Relaxed structures: I4/mmm In(110) on Cmcm InI(111)

8 cells of In(110) on 2 of InI(111), with [1-1-1] along [10-1]; the film is strained by +1.8% and −1.6% in the plane and +0.2% along its normal. The learned potential PET-MAD placed the film on the substrate, for up to three pairs of terminations. DFT then relaxed up to 6 Å on each side of the interface, with the rest of the substrate held and the rest of the film rigid, and the same atoms of each slab alone.

The interface (I28In68), relaxed in r2SCAN+rVV10:
96
Lattice="6.7627 0 0 3.2817 13.073 0 0 0 46.08" pbc="T T F"
In 1.951 0.088 6.88
I 5.193 0.666 6.912
In 6.974 6.624 6.88
I 3.452 7.203 6.912
I 1.822 3.262 7.596
I 6.844 9.798 7.596
In 5.273 3.67 7.827
In 3.533 10.206 7.827
In 3.583 5.823 9.87
In 8.605 12.36 9.87
I 6.965 6.407 10.132
I 5.224 12.943 10.132
I 5.346 2.374 10.819
I 3.606 8.91 10.819
In 1.987 3.032 10.926
In 7.009 9.568 10.926
In 7.185 4.93 13.267
In 5.444 11.467 13.267
I 3.803 5.498 13.42
I 8.825 12.035 13.42
I 2.162 1.492 14.097
I 7.185 8.029 14.097
In 5.544 2.061 14.249
In 3.803 8.597 14.249
In 3.903 4.056 16.532
In 8.925 10.593 16.532
I 7.284 4.625 16.684
I 5.544 11.161 16.684
I 5.643 0.619 17.362
I 3.903 7.155 17.362
In 2.262 1.187 17.514
In 7.284 7.723 17.514
In 7.384 3.182 19.797
In 5.643 9.719 19.797
I 4.003 3.751 19.949
I 9.025 10.287 19.949
I 7.384 6.281 20.627
I 5.643 12.818 20.627
In 5.743 0.313 20.779
In 4.003 6.849 20.779
In 4.178 2.295 23.097
In 2.468 8.869 23.127
I 0.775 2.883 23.219
I 5.806 9.408 23.235
I 4.169 5.434 23.883
In 7.514 6.037 23.925
I 9.192 11.974 23.906
In 5.786 12.538 23.968
In 0.948 1.39 26.381
I 4.332 2.019 26.43
In 6.071 7.99 26.457
I 2.593 8.574 26.455
I 7.754 4.58 26.929
I 5.97 11.123 26.946
In 4.247 5.174 27.207
In 9.231 11.689 27.385
In 7.66 7.295 29.845
In 4.361 0.718 29.86
In 0.982 0.757 29.866
In 4.285 7.343 29.875
In 7.686 3.97 30.115
In 4.257 10.533 30.066
In 7.702 10.497 30.109
In 4.35 3.924 30.16
In 2.632 5.689 32.234
In 2.644 2.281 32.291
In 6.02 2.267 32.313
In 5.988 5.705 32.252
In 2.595 8.857 32.312
In 5.978 8.889 32.287
In 5.962 12.197 32.256
In 9.358 12.204 32.291
In 0.95 2.265 34.881
In 4.331 2.265 34.881
In 4.306 5.534 34.881
In 7.688 5.534 34.881
In 4.281 8.802 34.881
In 7.663 8.802 34.881
In 4.256 12.07 34.881
In 7.638 12.07 34.881
In 2.654 0.626 37.219
In 6.035 0.626 37.219
In 2.629 3.894 37.219
In 6.01 3.894 37.219
In 2.604 7.162 37.219
In 5.985 7.162 37.219
In 5.96 10.431 37.219
In 9.342 10.431 37.219
In 0.951 2.264 39.559
In 4.332 2.264 39.559
In 4.307 5.532 39.559
In 7.689 5.532 39.559
In 4.282 8.8 39.559
In 7.664 8.8 39.559
In 4.258 12.069 39.559
In 7.639 12.069 39.559

The strained slab of I4/mmm In(110) alone (In40), relaxed in r2SCAN+rVV10:
40
Lattice="6.7627 0 0 3.2817 13.073 0 0 0 22.4" pbc="T T F"
In 4.339 3.763 6.449
In 0.981 0.496 6.458
In 4.375 0.496 6.458
In 0.971 3.767 6.457
In 4.306 7.029 6.456
In 7.689 7.031 6.453
In 4.294 10.299 6.457
In 7.669 10.302 6.452
In 2.67 2.143 8.807
In 6.048 2.154 8.808
In 2.632 5.416 8.815
In 6.01 5.412 8.801
In 2.607 8.684 8.801
In 5.994 8.68 8.81
In 5.972 11.95 8.806
In 9.352 11.95 8.812
In 0.997 0.589 11.203
In 4.378 0.589 11.203
In 0.972 3.857 11.203
In 4.353 3.857 11.203
In 4.328 7.125 11.203
In 7.71 7.125 11.203
In 4.303 10.394 11.203
In 7.685 10.394 11.203
In 2.676 2.218 13.542
In 6.057 2.218 13.542
In 2.651 5.486 13.542
In 6.032 5.486 13.542
In 2.626 8.754 13.542
In 6.008 8.754 13.542
In 5.983 12.023 13.542
In 9.364 12.023 13.542
In 0.998 0.588 15.881
In 4.379 0.588 15.881
In 0.973 3.856 15.881
In 4.354 3.856 15.881
In 4.329 7.124 15.881
In 7.711 7.124 15.881
In 4.304 10.392 15.881
In 7.686 10.392 15.881
